Relaxed point defects in Zn4Se3S (P-43m)

Each is one defect in a periodic cell, named by the atoms that it adds and removes. Nearby atoms may have rearranged, and its site needn't be the most stable one. Unless it was free, the lattice is the bulk crystal's, which may come from another functional.

One S vacancy (S5Se18Zn24, charge +2), relaxed in r2SCAN+rVV10:
47
Lattice="-5.5724 -5.5724 5.5724 -5.5724 5.5724 5.5724 -5.5724 0 -11.1448" pbc="T T T"
Zn -6.886 1.32 -6.892
Se -8.321 -2.753 -5.625
S -5.554 -0.005 -5.571
Se -8.321 2.761 -5.531
Zn -12.465 -1.312 -4.249
Zn -6.894 -1.335 -4.213
Zn -9.778 1.316 -4.219
Zn -4.223 1.363 -4.239
Zn -9.389 -3.817 -3.824
Se -11.183 -2.749 -2.755
Se -8.356 -0.013 -2.796
Se -2.806 -0.042 -2.815
Se -13.892 0.061 -2.808
Se -11.092 2.762 -2.764
Se -5.564 2.778 -2.792
Zn -4.271 -1.343 -1.361
Zn -6.951 1.372 -1.386
Zn -9.776 -1.325 -1.326
Zn -12.426 1.324 -1.304
Zn -9.787 4.226 -1.313
Se -8.358 -2.789 -0.006
S -11.109 0.004 0.035
S -5.6 0.004 -0.043
Se -8.357 2.781 -0.005
Zn -6.936 -1.328 1.314
Zn -4.288 1.326 1.298
Zn -6.924 4.227 1.302
Zn -12.444 -1.34 1.352
Zn -9.762 1.372 1.38
Se -5.526 -2.747 2.746
Se -13.903 -0.042 2.808
Se -8.353 -0.017 2.786
Se -2.819 0.058 2.796
Se -11.151 2.778 2.78
Se -5.62 2.765 2.756
Zn -7.323 -3.812 3.816
Zn -9.817 -1.337 4.203
Zn -4.246 -1.312 4.24
Zn -6.936 1.318 4.209
Zn -12.49 1.365 4.23
Se -8.39 2.764 5.524
Se -8.39 -2.751 5.618
S -11.155 -0.005 5.559
S -5.57 0.022 5.566
Zn -9.825 1.321 6.882
Zn -7.316 3.827 7.317
Zn -9.393 -1.745 9.389

One S vacancy (S5Se18Zn24, charge -2), relaxed in r2SCAN+rVV10:
47
Lattice="-5.5724 -5.5724 5.5724 -5.5724 5.5724 5.5724 -5.5724 0 -11.1448" pbc="T T T"
Zn -6.901 1.351 -7.06
Se -8.293 -2.781 -5.612
S -5.546 0.004 -5.631
Se -8.278 2.769 -5.64
Zn -9.714 -4.701 -4.738
Zn -6.922 -1.322 -4.264
Zn -9.791 1.44 -4.268
Zn -12.454 -1.419 -4.226
Zn -4.215 1.35 -4.24
Se -11.01 -2.973 -3.003
Se -11.188 2.998 -3.012
Se -13.84 -0.023 -2.805
Se -8.371 0.029 -2.816
Se -2.839 0.017 -2.773
Zn -9.82 -1.439 -1.478
Zn -12.439 1.49 -1.527
Zn -9.766 4.212 -1.448
Zn -4.24 -1.367 -1.344
Zn -6.914 1.322 -1.324
Zn -15.258 -0.85 -0.88
S -11.134 -0.001 -0.109
Se -8.358 -2.76 -0.005
Se -8.359 2.784 -0.008
S -5.577 -0.002 0.094
Zn -1.442 -0.881 0.888
Zn -12.475 -1.367 1.326
Zn -9.8 1.319 1.313
Zn -6.951 4.207 1.439
Zn -6.889 -1.445 1.468
Zn -4.272 1.493 1.512
Se -11.127 -2.789 2.801
Se -13.865 0.014 2.768
Se -8.342 0.025 2.801
Se -2.869 -0.026 2.791
Se -11.161 2.778 2.759
Se -5.699 -2.976 2.998
Se -5.525 2.996 2.997
Zn -4.259 -1.418 4.216
Zn -12.495 1.35 4.239
Zn -6.927 1.441 4.249
Zn -9.789 -1.323 4.256
Zn -6.985 -4.719 4.755
Se -8.411 -2.781 5.597
S -11.167 -0.001 5.623
S -5.572 0.007 5.565
Se -8.443 2.765 5.626
Zn -9.816 1.35 7.054

One S vacancy (S5Se18Zn24, charge +1, atomic moments summing to 0.3 μB), relaxed in r2SCAN+rVV10:
47
Lattice="-5.5724 -5.5724 5.5724 -5.5724 5.5724 5.5724 -5.5724 0 -11.1448" pbc="T T T"
Zn -6.906 1.351 -6.9
Se -8.345 -2.777 -5.61
S -5.562 -0.003 -5.569
Se -8.344 2.798 -5.555
Zn -6.917 -1.353 -4.213
Zn -12.483 -1.333 -4.23
Zn -9.775 1.348 -4.225
Zn -4.211 1.36 -4.223
Zn -9.655 -4.089 -4.101
Se -11.162 -2.78 -2.785
Se -8.359 -0.004 -2.794
Se -2.79 -0.023 -2.794
Se -11.108 2.789 -2.785
Se -5.564 2.778 -2.79
Zn -4.256 -1.34 -1.364
Zn -6.94 1.365 -1.372
Zn -9.775 -1.354 -1.348
Zn -12.456 1.344 -1.341
Zn -9.779 4.229 -1.333
Se -8.356 -2.795 -0.006
S -11.118 0.002 0.006
S -5.592 0.002 -0.012
Se -8.357 2.783 -0.005
Zn -6.938 -1.356 1.341
Zn -4.253 1.351 1.33
Zn -6.931 4.225 1.322
Zn -12.455 -1.343 1.354
Zn -9.773 1.367 1.368
Zn -1.507 -1.503 1.502
Se -5.547 -2.778 2.777
Se -13.919 -0.022 2.782
Se -8.354 -0.007 2.786
Se -2.792 0.042 2.786
Se -11.15 2.782 2.782
Se -5.599 2.793 2.776
Zn -7.047 -4.099 4.091
Zn -9.796 -1.356 4.205
Zn -4.226 -1.329 4.218
Zn -6.931 1.345 4.209
Zn -12.5 1.359 4.214
Se -8.371 2.791 5.535
Se -8.361 -2.779 5.594
S -11.147 -0.004 5.56
S -5.568 0.015 5.567
Zn -9.806 1.352 6.894
Se -8.345 0.041 8.345
Zn -9.664 -1.465 9.656

One S vacancy (S5Se18Zn24, charge -3, atomic moments summing to 0.5 μB), relaxed in r2SCAN+rVV10:
47
Lattice="-5.5724 -5.5724 5.5724 -5.5724 5.5724 5.5724 -5.5724 0 -11.1448" pbc="T T T"
Zn -6.965 1.391 -7.01
Se -8.367 2.846 -5.655
S -5.589 -0.004 -5.628
Se -8.387 -2.859 -5.546
Zn -9.97 -4.85 -4.617
Zn -6.968 -1.368 -4.29
Zn -4.231 1.34 -4.262
Zn -9.797 1.451 -4.263
Zn -12.46 -1.428 -4.241
Se -11.045 -2.929 -2.923
Se -11.195 2.941 -2.927
Se -5.583 -2.779 -2.797
Se -13.834 -0.024 -2.832
Se -8.372 0.027 -2.823
Se -2.829 0.015 -2.817
Zn -12.492 1.465 -1.463
Zn -9.841 -1.395 -1.448
Zn -6.905 1.324 -1.357
Zn -9.776 4.203 -1.419
Zn -4.186 -1.366 -1.346
Zn -15.474 -0.726 -1.027
S -11.153 0.008 -0.053
Se -8.358 -2.745 -0.005
S -5.559 0.006 0.044
Se -8.353 2.763 -0.007
Zn -1.244 -0.728 1.024
Zn -12.526 -1.366 1.338
Zn -9.8 1.326 1.345
Zn -6.87 -1.401 1.441
Zn -4.218 1.469 1.449
Zn -6.933 4.202 1.411
Se -11.126 -2.779 2.784
Se -13.881 0.017 2.807
Se -8.341 0.023 2.812
Se -2.878 -0.02 2.825
Se -5.662 -2.935 2.914
Se -5.519 2.934 2.915
Zn -4.25 -1.431 4.231
Zn -9.75 -1.367 4.282
Zn -12.481 1.344 4.253
Zn -6.919 1.447 4.254
Zn -6.743 -4.853 4.615
Se -8.32 -2.852 5.532
S -11.125 -0.001 5.619
S -5.568 0.006 5.566
Se -8.346 2.846 5.647
Zn -9.745 1.387 7.001

One Se vacancy (S6Se17Zn24, charge +2), relaxed in r2SCAN+rVV10:
47
Lattice="-5.5724 -5.5724 5.5724 -5.5724 5.5724 5.5724 -5.5724 0 -11.1448" pbc="T T T"
Zn -7.197 1.039 -6.607
Se -8.37 -2.744 -5.576
Se -8.345 2.827 -5.576
S -5.543 -0.045 -5.527
Zn -9.513 -4.531 -4.539
Zn -6.893 -1.409 -4.151
Zn -9.803 1.399 -4.204
Zn -4.229 1.36 -4.163
Se -13.911 -0.001 -2.756
Se -8.377 -0.004 -2.816
Se -2.785 -0.004 -2.788
Se -11.14 2.803 -2.788
Se -5.578 2.776 -2.76
Zn -12.483 1.402 -1.371
Zn -4.199 -1.334 -1.332
Zn -6.935 1.356 -1.344
Zn -9.784 4.182 -1.345
Zn -9.524 -1.034 -1.028
Se -8.382 -2.823 -0.002
S -11.192 0.043 0.048
S -5.584 -0.008 -0.003
Se -8.363 2.775 0.005
Zn -4.258 1.365 1.342
Zn -6.944 4.239 1.33
Zn -12.481 -1.368 1.419
Zn -6.927 -1.363 1.351
Zn -9.77 1.383 1.406
Se -2.769 0.017 2.745
Se -5.597 2.785 2.739
Se -5.566 -2.798 2.755
Se -13.943 0.016 2.825
Se -8.357 -0.022 2.786
Se -11.118 2.786 2.83
Zn -4.237 -1.366 4.146
Zn -4.251 4.163 4.148
Zn -6.912 -4.215 4.162
Zn -9.792 -1.364 4.217
Zn -12.456 1.366 4.227
Zn -6.943 1.384 4.168
S -5.523 0.04 5.523
S -5.596 5.529 5.525
Se -8.333 -2.824 5.569
S -11.132 -0.008 5.571
Se -8.351 2.777 5.566
Zn -7.193 -1.034 6.599
Zn -9.781 1.355 6.913
Zn -6.926 4.181 6.918

One Se vacancy (S6Se17Zn24, charge +1, atomic moments summing to 0.4 μB), relaxed in r2SCAN+rVV10:
47
Lattice="-5.5724 -5.5724 5.5724 -5.5724 5.5724 5.5724 -5.5724 0 -11.1448" pbc="T T T"
Se -8.315 0.038 -8.384
Zn -6.989 1.264 -6.812
Se -8.381 -2.752 -5.571
S -11.11 0.004 -5.582
S -5.551 -0.008 -5.559
Se -8.333 2.819 -5.58
Zn -9.733 -4.294 -4.326
Zn -6.912 -1.373 -4.189
Zn -9.775 1.372 -4.219
Zn -4.22 1.374 -4.187
Se -13.899 -0.028 -2.78
Se -8.388 -0.027 -2.798
Se -2.786 0.005 -2.788
Se -11.143 2.783 -2.788
Se -5.584 2.789 -2.764
Zn -6.946 1.342 -1.35
Zn -12.513 1.371 -1.357
Zn -9.811 -1.309 -1.326
Zn -4.206 -1.349 -1.346
Zn -9.788 4.193 -1.35
Se -8.408 -2.79 -0.032
S -11.174 0.005 0.004
S -5.574 -0.004 -0.003
S -0.017 -0.005 -0.015
Se -8.363 2.776 0.004
Zn -6.942 -1.365 1.332
Zn -4.222 1.37 1.34
Zn -6.935 4.223 1.345
Zn -12.501 -1.333 1.4
Zn -9.782 1.355 1.371
Se -5.559 -2.785 2.76
Se -13.97 0.037 2.807
Se -8.358 -0.018 2.785
Se -11.135 2.782 2.802
Se -5.58 2.781 2.768
Zn -6.922 -4.201 4.184
Zn -9.774 -1.366 4.238
Zn -4.213 -1.334 4.166
Zn -12.492 1.369 4.23
Zn -6.934 1.354 4.2
Zn -4.233 4.201 4.187
Se -8.305 -2.79 5.601
S -11.14 -0.003 5.572
Se -8.35 2.777 5.567
Zn -6.902 -1.309 6.894
Zn -9.769 1.342 6.921
Zn -6.923 4.194 6.921

One Se vacancy (S6Se17Zn24, charge -3, atomic moments summing to 0.5 μB), relaxed in r2SCAN+rVV10:
47
Lattice="-5.5724 -5.5724 5.5724 -5.5724 5.5724 5.5724 -5.5724 0 -11.1448" pbc="T T T"
Zn -6.896 -1.271 -9.77
Se -8.207 0.185 -8.314
Zn -9.656 -1.233 -6.925
S -11.109 -5.527 -5.565
Se -8.284 -2.784 -5.639
S -11.152 -0.063 -5.557
S -5.61 0.058 -5.588
Se -8.426 2.784 -5.517
Zn -6.951 -1.301 -4.254
Zn -9.797 1.278 -4.198
Zn -4.235 1.36 -4.249
Zn -10.133 -3.535 -4.073
Zn -12.075 -2.069 -3.979
Se -13.78 -0.184 -2.857
Se -5.583 -2.782 -2.78
Se -2.788 -0.002 -2.789
Se -11.142 2.783 -2.791
Se -5.675 2.782 -2.827
Se -8.51 -0.192 -2.718
Zn -12.15 -3.509 -1.53
Zn -10.217 -2.025 -1.537
Zn -12.49 1.284 -1.38
Zn -7.033 1.261 -1.431
Zn -9.828 4.307 -1.376
Zn -4.203 -1.383 -1.341
Zn -15.336 -1.304 -1.326
Se -8.324 -2.775 0.045
S -11.138 -0.045 -0.008
S -5.579 -0.009 -0.006
Se -8.385 2.787 -0.043
Zn -9.834 1.338 1.319
Zn -4.163 1.34 1.332
Zn -6.94 4.19 1.34
Zn -6.88 -1.396 1.398
Zn -12.634 -1.235 1.351
Se -14.081 0.187 2.739
Se -5.466 -2.791 2.825
Se -8.357 0.013 2.781
Se -5.558 2.783 2.773
Zn -6.907 -4.214 4.246
Zn -9.827 -1.397 4.173
Zn -12.548 1.343 4.233
Zn -6.873 1.326 4.254
Se -8.382 -2.775 5.528
S -11.136 -0.012 5.571
Se -8.328 2.779 5.608
Zn -9.687 1.26 6.998

One interstitial S atom (S7Se18Zn24, charge -2), relaxed in r2SCAN+rVV10:
49
Lattice="-5.5724 -5.5724 5.5724 -5.5724 5.5724 5.5724 -5.5724 0 -11.1448" pbc="T T T"
Zn -6.891 1.261 -6.993
Se -8.352 -2.459 -5.577
S -5.531 0.016 -5.557
Se -8.351 2.465 -5.578
Zn -9.704 -4.268 -4.273
Zn -6.902 -1.236 -4.192
Zn -9.815 1.263 -4.164
Se -2.845 0.004 -2.875
Se -11.107 -2.827 -2.826
Se -11.172 2.746 -2.756
Se -8.322 0.012 -2.712
Zn -9.724 -1.417 -1.368
Zn -4.255 -1.33 -1.415
Zn -15.264 -1.284 -1.291
Zn -12.581 1.306 -1.3
Zn -6.91 1.398 -1.342
Zn -9.814 4.135 -1.257
S -13.934 0.022 -0.001
S -10.856 -0.017 0.016
S -5.569 0.011 -0.003
S -0.292 -0.02 -0.029
Se -8.293 -2.754 0.061
Se -8.304 2.769 0.073
Zn -9.814 -4.146 1.325
Zn -12.598 -1.281 1.288
Zn -4.229 1.401 1.338
Zn -6.881 -1.33 1.412
Zn -9.692 1.329 1.411
Zn -6.89 4.226 1.373
Se -11.191 -2.738 2.747
Se -2.817 0.011 2.701
Se -5.549 -2.807 2.803
Se -11.162 2.767 2.765
Se -5.525 2.834 2.818
Se -8.295 0.005 2.867
Se -13.945 -0.023 3.103
Zn -7.027 -4.242 4.156
Zn -9.825 -1.344 4.192
Zn -4.233 -1.24 4.183
Zn -6.895 1.421 4.244
Zn -12.487 1.369 4.297
Se -8.411 -2.799 5.493
Se -8.42 2.813 5.504
S -11.141 -0.009 5.572
S -5.606 0.007 5.552
Zn -6.901 -1.439 6.827
Zn -9.796 1.366 6.85
Zn -6.989 4.152 6.932
Se -8.338 -0.025 8.042

One interstitial S atom (S7Se18Zn24, charge -1, atomic moments summing to 0.7 μB), relaxed in r2SCAN+rVV10:
49
Lattice="-5.5724 -5.5724 5.5724 -5.5724 5.5724 5.5724 -5.5724 0 -11.1448" pbc="T T T"
Zn -6.908 1.338 -6.974
Se -8.353 -2.646 -5.576
S -11.118 0.01 -5.592
S -5.591 0.011 -5.563
Se -8.356 2.656 -5.577
Zn -4.258 1.405 -4.254
Zn -9.796 -4.347 -4.19
Zn -6.897 -1.33 -4.197
Zn -9.806 1.337 -4.179
Se -2.852 -0.002 -2.879
Se -11.116 -2.798 -2.816
Se -8.318 0.013 -2.786
Se -11.167 2.775 -2.765
Zn -9.691 -1.395 -1.387
Zn -4.245 -1.326 -1.399
Zn -12.487 1.228 -1.386
Zn -6.917 1.383 -1.362
Zn -9.826 4.145 -1.24
S -13.931 0.025 -0.002
S -10.845 -0.006 0.007
S -5.569 0.018 -0.003
S -0.3 -0.008 -0.014
Se -8.312 -2.76 0.054
Se -8.309 2.764 0.055
Zn -1.45 -1.397 1.383
Zn -6.895 -1.327 1.392
Zn -12.504 -1.219 1.364
Zn -9.673 1.338 1.426
Zn -4.222 1.382 1.358
Zn -6.902 4.227 1.364
Se -5.568 -2.817 2.783
Se -11.169 -2.746 2.762
Se -2.822 0.012 2.78
Se -11.146 2.757 2.783
Se -5.544 2.825 2.805
Se -8.287 -0.001 2.871
Se -13.946 -0.021 3.102
Zn -7.043 -4.236 4.142
Zn -9.809 -1.345 4.203
Zn -4.24 -1.334 4.19
Zn -12.48 1.377 4.309
Zn -6.883 1.406 4.25
Se -8.403 -2.807 5.513
Se -8.402 2.813 5.513
S -11.14 -0.013 5.571
Zn -6.883 -1.427 6.802
Zn -9.802 1.377 6.837
Se -8.333 -0.023 8.04
Zn -9.783 -1.218 9.774

One interstitial Se atom (S6Se19Zn24, charge -2), loosely relaxed in r2SCAN+rVV10:
49
Lattice="-5.5724 -5.5724 5.5724 -5.5724 5.5724 5.5724 -5.5724 0 -11.1448" pbc="T T T"
Zn -6.897 -1.188 -9.81
Zn -6.897 1.389 -6.995
Se -8.685 -2.369 -5.775
Se -8.32 2.761 -5.601
S -5.669 0.015 -5.519
Zn -9.275 -4.413 -4.436
Zn -7.065 -1.36 -4.273
Zn -12.467 -1.369 -4.165
Zn -4.189 1.301 -4.217
Zn -9.765 1.396 -4.206
Se -11.048 -2.905 -2.918
Se -8.379 0.028 -2.785
Se -11.179 2.87 -2.844
Se -5.679 -2.744 -2.747
Se -2.825 -0.027 -2.688
Se -5.514 2.704 -2.696
Zn -12.896 1.724 -1.671
Zn -9.586 -1.671 -1.492
Zn -15.301 -1.331 -1.361
Zn -4.399 -1.3 -1.291
Zn -7.007 1.388 -1.306
Zn -9.923 4.162 -1.165
Se -8.192 -3.231 -0.132
S -16.632 0.055 -0.043
S -5.744 0.017 0.086
Se -8.412 2.776 0.118
Se -12.457 0.679 0.361
S -9.745 -0.692 0.518
Zn -7.504 -1.214 1.215
Zn -12.26 -1.477 1.276
Zn -4.329 1.39 1.338
Zn -6.97 4.23 1.414
Zn -9.885 1.363 1.452
Se -5.809 -2.639 2.679
Se -2.837 0.106 2.733
Se -14.029 -0.345 2.918
Se -5.595 2.819 2.852
Se -8.321 0.197 3.131
Zn -4.546 -1.065 4.034
Zn -12.428 1.008 4.045
Zn -6.887 -4.177 4.204
Zn -9.702 -1.38 4.269
Zn -6.976 1.589 4.445
Se -8.334 -2.829 5.628
S -11.118 -0.107 5.608
S -5.669 0.146 5.664
Se -8.477 2.971 5.697
Zn -9.969 1.457 6.917
Se -8.481 0.037 8.212

One interstitial Se atom (S6Se19Zn24, charge -1, atomic moments summing to 0.7 μB), loosely relaxed in r2SCAN+rVV10:
49
Lattice="-5.5724 -5.5724 5.5724 -5.5724 5.5724 5.5724 -5.5724 0 -11.1448" pbc="T T T"
Zn -6.951 1.366 -6.925
Se -8.625 -2.547 -5.65
Se -8.371 2.796 -5.586
S -5.653 0.015 -5.527
S -11.214 0.1 -5.493
Zn -9.731 -4.223 -4.249
Zn -6.98 -1.407 -4.234
Zn -9.789 1.39 -4.193
Zn -4.215 1.363 -4.233
Se -11.176 -2.814 -2.825
Se -8.351 0.016 -2.826
Se -11.189 2.871 -2.848
Se -5.565 -2.734 -2.735
Se -2.837 -0.004 -2.742
Se -5.593 2.732 -2.734
Zn -12.874 1.659 -1.683
Zn -9.548 -1.625 -1.531
Zn -15.364 -1.321 -1.352
Zn -4.337 -1.27 -1.281
Zn -6.984 1.351 -1.319
Zn -9.905 4.219 -1.256
Se -8.163 -3.135 -0.097
Se -8.404 2.806 0.019
S -5.706 0.017 0.091
Se -12.08 0.742 0.306
S -9.891 -0.777 0.488
Zn -7.248 -1.327 1.319
Zn -1.379 -1.236 1.339
Zn -12.482 -1.39 1.359
Zn -9.753 1.359 1.402
Zn -4.311 1.384 1.378
Zn -6.985 4.232 1.375
Se -5.711 -2.714 2.739
Se -14.068 -0.109 2.843
Se -2.845 0.064 2.782
Se -5.616 2.83 2.832
Se -8.288 0.107 3.038
Zn -4.448 -1.18 4.132
Zn -12.375 1.121 4.057
Zn -6.946 -4.197 4.197
Zn -9.744 -1.403 4.22
Zn -6.955 1.514 4.384
S -5.573 -5.531 5.539
Se -8.37 -2.831 5.612
S -11.12 -0.103 5.573
Se -8.451 2.909 5.65
Zn -6.959 -1.342 6.927
Zn -9.935 1.42 6.881
Se -8.5 0.014 8.233

One interstitial Zn atom (S6Se18Zn25, charge +2), relaxed in r2SCAN+rVV10:
49
Lattice="-5.5724 -5.5724 5.5724 -5.5724 5.5724 5.5724 -5.5724 0 -11.1448" pbc="T T T"
Se -8.348 -0.01 -8.362
Zn -6.947 1.36 -6.946
Se -8.363 -2.772 -5.607
S -11.155 0.008 -5.56
S -5.565 0.038 -5.583
Se -8.382 2.774 -5.605
Zn -9.925 -4.217 -4.239
Zn -6.932 -1.223 -4.214
Zn -9.787 1.357 -4.238
Zn -4.203 1.357 -4.198
Se -11.172 -2.771 -2.787
Se -5.543 -2.769 -2.776
Se -8.373 0.035 -2.766
Se -2.783 -0.007 -2.799
Se -11.121 2.818 -2.823
Se -5.536 2.769 -2.758
Zn -12.506 1.359 -1.53
Zn -9.721 -1.431 -1.426
Zn -6.892 1.345 -1.348
Zn -9.884 4.136 -1.25
Zn -4.113 -1.241 -1.232
Se -8.362 -2.773 0.026
S -11.154 0.024 0.023
S -5.576 0.003 0.029
Se -8.315 2.805 -0.02
Zn -1.378 -1.358 1.333
Zn -12.5 -1.521 1.364
Zn -6.903 -1.366 1.376
Zn -12.53 1.396 1.385
Zn -9.609 1.361 1.382
Zn -4.204 1.369 1.372
Zn -6.9 4.214 1.38
Se -5.571 -2.813 2.79
Se -13.942 -0.017 2.79
Se -8.328 -0.034 2.816
Se -5.573 2.773 2.789
Zn -4.34 -1.245 4.112
Zn -6.947 -4.213 4.213
Zn -9.773 -1.362 4.245
Zn -6.925 1.368 4.212
Zn -4.242 4.215 4.203
Zn -12.486 1.349 4.35
S -5.6 5.555 5.55
Se -8.359 -2.805 5.572
S -11.123 -0.016 5.595
Se -8.362 2.765 5.573
Zn -6.946 -1.364 6.896
Zn -9.779 1.357 6.936
Se -8.375 -0.033 8.337

Zn in place of one S atom (S5Se18Zn25, charge +4), relaxed in r2SCAN+rVV10:
48
Lattice="-5.5724 -5.5724 5.5724 -5.5724 5.5724 5.5724 -5.5724 0 -11.1448" pbc="T T T"
Zn -7.286 -1.727 -9.276
Se -8.382 0.086 -8.286
Zn -9.772 -1.317 -6.84
Zn -6.857 1.347 -6.847
Se -8.299 -2.756 -5.601
S -11.083 0.009 -5.51
S -5.553 -0.018 -5.55
Se -8.274 2.769 -5.469
Zn -12.404 -1.317 -4.184
Zn -6.916 -1.315 -4.193
Zn -9.747 1.352 -4.175
Zn -9.391 -3.819 -3.821
Se -8.35 -0.005 -2.773
Se -2.821 0.038 -2.822
Se -13.827 0.09 -2.779
Se -11.16 -2.755 -2.716
Se -11.056 2.77 -2.718
Zn -14.825 -1.724 -1.699
Zn -6.979 1.408 -1.407
Zn -9.768 -1.307 -1.316
Zn -4.456 -1.318 -1.34
Zn -9.765 4.263 -1.306
Zn -12.374 1.352 -1.24
Se -8.325 -2.765 0.006
S -5.65 0.06 -0.007
Se -8.37 2.784 0.006
S -11.078 0.004 0.066
Zn -6.902 4.245 1.134
Zn -9.955 -4.03 1.184
Zn -4.105 1.191 1.18
Zn -6.943 -1.314 1.344
Zn -12.421 -1.301 1.391
Zn -9.759 1.375 1.391
Se -11.12 -2.764 2.825
Se -5.493 -2.696 2.761
Se -13.898 -0.03 2.82
Se -8.345 0.005 2.802
Se -11.151 2.782 2.771
Se -5.525 2.776 2.765
Zn -7.306 -3.703 3.834
Zn -7.212 3.951 3.93
Zn -9.788 -1.318 4.214
Zn -12.512 1.388 4.204
Zn -6.884 1.162 4.262
S -11.123 0.051 5.53
Se -8.395 2.774 5.601
Se -8.371 -2.701 5.659
Zn -9.937 1.186 7.076

Zn in place of one S atom (S5Se18Zn25, charge -2), relaxed in r2SCAN+rVV10:
48
Lattice="-5.5724 -5.5724 5.5724 -5.5724 5.5724 5.5724 -5.5724 0 -11.1448" pbc="T T T"
Zn -6.652 -0.905 -9.427
Zn -6.957 1.366 -7.031
Zn -9.842 -1.478 -6.849
S -5.675 -0.096 -5.688
Se -8.281 2.749 -5.57
Se -8.492 -2.979 -5.503
Zn -9.968 -5.149 -4.369
Zn -4.374 1.337 -4.409
Zn -12.418 -1.458 -4.263
Zn -7.037 -1.451 -4.306
Zn -9.805 1.365 -4.26
Se -3.004 -0.038 -3.029
Se -11.072 -2.947 -2.918
Se -5.597 -2.788 -2.803
Se -8.382 -0.026 -2.829
Se -11.124 2.729 -2.727
Zn -9.893 -1.404 -1.467
Zn -4.167 -1.385 -1.356
Zn -6.935 1.321 -1.411
Zn -6.933 -4.173 -1.318
Zn -12.536 1.361 -1.34
Zn -9.739 4.12 -1.314
Zn -15.026 -0.921 -1.09
Zn -0.44 -0.142 -0.434
Se -8.417 -2.739 -0.03
S -11.16 -0.042 -0.003
S -5.573 0.003 -0.047
Se -8.299 2.715 0.045
Zn -6.946 -1.298 1.325
Zn -12.479 -1.398 1.395
Zn -9.817 1.321 1.359
Zn -4.287 1.395 1.377
Zn -6.874 4.196 1.429
Se -5.641 -2.769 2.716
Se -11.103 -2.81 2.786
Se -8.346 0.046 2.819
Se -13.85 -0.078 2.894
Se -2.98 0.001 2.895
Se -5.461 2.906 2.894
Zn -7.219 -4.192 3.95
Zn -9.813 -1.295 4.243
Zn -6.913 1.481 4.238
Se -8.428 -2.768 5.536
S -5.589 -0.003 5.547
S -11.157 0.038 5.603
Se -8.26 2.927 5.66
Zn -9.732 1.418 6.903
Se -8.214 0.013 8.209

Zn in place of one S atom (S5Se18Zn25, charge -4), relaxed in r2SCAN+rVV10:
48
Lattice="-5.5724 -5.5724 5.5724 -5.5724 5.5724 5.5724 -5.5724 0 -11.1448" pbc="T T T"
Zn -6.513 -1.029 -9.584
Zn -6.892 1.383 -7.06
Zn -9.748 -1.362 -6.882
S -5.562 -0.033 -5.676
Se -8.253 2.698 -5.553
Se -8.438 -2.832 -5.482
Zn -10.466 -4.919 -4.904
Zn -6.943 -1.37 -4.33
Zn -4.235 1.29 -4.288
Zn -12.47 -1.357 -4.16
Zn -9.784 1.356 -4.232
Se -11.058 -2.803 -2.852
Se -5.603 -2.791 -2.803
Se -13.898 -0.012 -2.792
Se -8.34 -0.018 -2.794
Se -2.803 0.056 -2.81
Se -11.116 2.671 -2.684
Zn -4.121 -1.432 -1.407
Zn -9.893 -1.338 -1.384
Zn -6.912 1.352 -1.393
Zn -9.701 4.192 -1.411
Zn -12.599 1.378 -1.289
Zn -15.233 -1.079 -0.971
S -5.554 -0.045 -0.115
Se -8.392 -2.739 -0.02
Se -8.332 2.743 0.017
S -11.195 -0.019 0.05
Zn -6.931 -1.299 1.303
Zn -9.83 1.348 1.348
Zn -4.212 1.288 1.283
Zn -12.559 -1.356 1.444
Zn -6.931 4.162 1.474
Se -5.567 -2.666 2.702
Se -13.998 0.066 2.73
Se -5.479 2.703 2.746
Se -11.113 -2.784 2.783
Se -8.376 0.021 2.775
Se -2.837 -0.011 2.811
Zn -9.844 -1.282 4.246
Zn -12.577 1.314 4.196
Zn -6.925 1.429 4.216
Zn -6.494 -3.896 4.641
Zn -6.408 4.893 4.796
Se -8.434 -2.677 5.578
S -11.246 -0.009 5.61
S -5.585 0.007 5.568
Se -8.4 2.716 5.634
Zn -9.826 1.306 6.955

Zn in place of one S atom (S5Se18Zn25, charge +3, atomic moments summing to 0.5 μB), relaxed in r2SCAN+rVV10:
48
Lattice="-5.5724 -5.5724 5.5724 -5.5724 5.5724 5.5724 -5.5724 0 -11.1448" pbc="T T T"
Zn -7.21 -1.637 -9.444
Se -8.389 0.056 -8.315
Zn -9.8 -1.327 -6.869
Zn -6.879 1.338 -6.88
Se -8.31 -2.755 -5.611
S -11.13 0.018 -5.554
S -5.548 0 -5.553
Se -8.312 2.765 -5.516
Zn -12.442 -1.325 -4.218
Zn -6.911 -1.318 -4.207
Zn -9.771 1.335 -4.202
Zn -9.391 -3.825 -3.826
Se -8.358 -0.007 -2.786
Se -2.812 -0.047 -2.802
Se -13.87 0.066 -2.8
Se -11.089 2.772 -2.756
Se -5.575 2.786 -2.767
Se -11.17 -2.753 -2.737
Zn -14.986 -1.662 -1.661
Zn -4.378 -1.351 -1.36
Zn -6.96 1.368 -1.385
Zn -9.774 -1.317 -1.321
Zn -12.418 1.34 -1.287
Zn -9.785 4.242 -1.316
Se -8.338 -2.784 -0.007
S -11.106 0.003 0.04
S -5.618 0.02 -0.001
Se -8.372 2.773 -0.012
Zn -6.937 4.224 1.215
Zn -9.865 -4.106 1.276
Zn -6.95 -1.34 1.343
Zn -4.186 1.27 1.264
Zn -12.446 -1.329 1.361
Zn -9.773 1.372 1.376
Se -5.521 -2.737 2.769
Se -13.899 -0.039 2.818
Se -8.367 -0.013 2.784
Se -11.17 2.772 2.771
Se -5.623 2.779 2.767
Zn -7.215 -3.878 3.935
Zn -9.801 -1.35 4.199
Zn -6.936 1.239 4.22
Zn -12.494 1.357 4.23
Zn -6.704 4.463 4.445
Se -8.388 2.782 5.525
Se -8.377 -2.739 5.632
S -11.124 0.009 5.555
Zn -9.864 1.278 6.978
